Relaxed surfaces of Ag2GeS2Te (Cc)

Miller indices refer to the conventional cell with roughly a = 12.3 Å, b = 7.4 Å, c = 6.6 Å, beta = 90.3°. A slab's termination, or an adsorbate's site, needn't be the most stable one. Unless it was free, the lattice is the bulk crystal's, which may come from another functional.

A (100) slab (8 Ag, 4 Ge, 8 S and 4 Te atoms), relaxed in r2SCAN with the first 8 atoms held:
24
Lattice="6.6439 0 0 0 7.2227 0 0 0 24.6498" pbc="T T F"
Ag 0.14 2.67 11.055
Ag 3.462 4.552 11.055
S 2.617 2.192 11.196
S 5.939 5.031 11.196
Te 5.919 1.412 13.454
Te 2.597 5.811 13.454
Ag 3.162 1.321 13.637
Ag 6.484 5.902 13.637
Te 2.569 2.076 7.112
Te 5.891 5.147 7.112
Ag 0.045 2.675 8.007
Ag 3.367 4.548 8.007
Ge 3.151 1.095 9.367
Ge 6.473 6.128 9.367
S 5.527 0.995 9.508
S 2.205 6.228 9.508
Ge 6.53 2.512 15.662
S 2.276 2.606 15.691
S 5.598 4.616 15.691
Ge 3.208 4.71 15.662
Ag 3.705 0.713 16.76
Ag 0.383 6.51 16.76
S 5.981 1.433 17.464
S 2.659 5.79 17.464

A (110) slab (8 Ag, 4 Ge, 8 S and 4 Te atoms), relaxed in r2SCAN with the first 8 atoms held:
24
Lattice="6.6439 0 0 0.0479 7.2216 0 0 0 25.2396" pbc="T T F"
Ag 0.14 2.794 11.165
Ge 3.182 0.563 11.697
S 2.617 2.677 11.65
S 5.568 0.554 11.785
Te 5.919 4.242 13.455
S 2.294 6.762 13.54
Ag 3.162 4.355 13.625
Ge 6.551 6.691 13.592
Te 5.991 0.631 7.025
S 2.308 3.298 7.207
Ag 3.471 1.203 7.934
Ge 0.349 2.747 7.86
S 5.907 4.082 9.18
Ag 3.408 3.724 9.495
Te 2.614 6.446 9.632
Ag 6.478 6.675 9.562
S 6.004 0.47 15.477
Ag 3.534 0.154 15.861
Te 2.556 2.811 15.899
Ag 6.447 3.086 15.955
Ag 0.319 5.896 17.029
Ge 3.657 4.491 17.397
S 2.635 6.295 17.925
S 5.619 4.082 18.129

A (201) slab (12 Ag, 6 Ge, 12 S and 6 Te atoms), relaxed in r2SCAN with the first 14 atoms held:
36
Lattice="7.2227 0 0 -3.6113 9.1591 0 0 0 27.4467" pbc="T T F"
Ge 1.094 3.846 11.174
S 5.031 0.598 11.736
Te 2.2 5.802 12.342
Ag 2.67 0.076 12.417
Ag 4.932 5.265 12.594
S 1.013 2.078 12.777
Ge 6.128 1.419 13.442
S -1.42 7.33 14.005
Te 5.023 3.375 14.61
Ag 0.941 6.808 14.685
Ag 2.291 2.837 14.862
S 2.598 8.81 15.046
Ge -2.517 8.151 15.71
S 1.42 4.903 16.273
Te 5.484 2.596 7.182
S 5.025 5.035 7.374
S 0.997 6.813 8.185
Ag 2.732 5.105 8.419
Ag 0.404 1.608 8.564
Ge -0.946 6.169 8.933
S 2.302 2.914 9.616
Ag 4.983 2.122 9.796
Te -2.177 8.289 9.823
Ag 2.383 7.602 10.166
S -1.006 4.492 10.613
Te 2.374 0.865 16.852
Ag -0.606 3.541 16.872
S 4.552 6.206 16.988
Ag 5.003 0.046 17.234
Ge 2.567 5.666 18.001
Ag -0.745 6.237 18.519
Ag 1.204 2.358 18.803
S 5.994 2.096 18.936
S 3.059 3.946 19.376
Te 1.482 7.491 19.381
Ge 5.389 4.096 19.607
